Orthorhombic Ra3CaO4 from first principles

This crystal was built from Ra3SrS4 (Cmmm; itself a constructed crystal) by replacing S by O, then replacing Sr by Ca.

r2SCAN: meta-GGA DFT (our DFT code), gave the structure
HSE06: hybrid DFT (VASP), relaxed for itself
PBEsol: plane-wave DFT (our DFT code), relaxed for itself
HISS+SOC: hybrid DFT (our DFT code), relaxed for itself

Computing times, on virtual CPUs of a shared AMD EPYC server
Method | k-points | One run
r2SCAN (our DFT code) | 4×4×7 | 43 s on 1 CPU
PBEsol (our DFT code) | 4×4×7 | 35 s on 1 CPU
r2SCAN+D4 (our DFT code) | 4×4×7 | 27 s on 1 CPU
HSE06 (VASP) | 3×3×4 | not given
HISS+SOC (our DFT code) | 3×3×4 | 3.5 min on 8 CPUs
One run is the wall time to compute the 8-atom cell from scratch, at fixed geometry with those k-points, plus any analysis of its bands, orbitals and charges, which differs between methods. Semilocal runs correct the energies, forces and stresses of HSE06 (VASP) and HISS+SOC (our DFT code) for a coarse k-mesh, and a single run's time leaves them out.

HISS is a doubly range-separated hybrid on PBE, with exact exchange only at middle range. The HSE06 k-mesh is coarse, which can put its gap about 0.05 eV off.

The crystal is orthorhombic (Cmmm). Its primitive cell in extended XYZ format, in Å:
8
Lattice="3.903 -5.5016 0 3.903 5.5016 0 0 0 3.9254" pbc="T T T"
O 2.054 0 1.963
O 5.752 0 1.963
O 3.903 -2.489 0
O 3.903 2.489 0
Ca 3.903 0 0
Ra 0 0 0
Ra 1.951 2.751 1.963
Ra 1.951 -2.751 1.963

Ra has 6 O at 2.75 to 3.01 Å; Ca has 6 O at 2.49 to 2.70 Å.

At 0 K, r2SCAN finds it unstable, with imaginary vibration at the zone centre (down to 135i cm⁻¹).

Property | Method and value
Band gap (eV) | r2SCAN gives 1.96, HSE06 gives 2.90, PBEsol gives 1.42, HISS+SOC gives 3.02
Formation energy (eV/atom) | r2SCAN gives −2.567, HSE06 gives −2.397, PBEsol gives −2.407
Volume per atom (Å³) | r2SCAN gives 21.07, HSE06 gives 20.96, PBEsol gives 20.50, HISS+SOC gives 20.68
Bulk modulus (GPa) | PBEsol gives 73, HISS+SOC gives 77
Harmonic-mean electron mass (m_e) | r2SCAN gives 0.522, PBEsol gives 0.514, HISS+SOC gives 0.489
Mean electronic permittivity | r2SCAN gives 3.95, PBEsol gives 4.41

In r2SCAN the gap is direct; the valence edge is mainly O p; the conduction edge is mainly Ra d.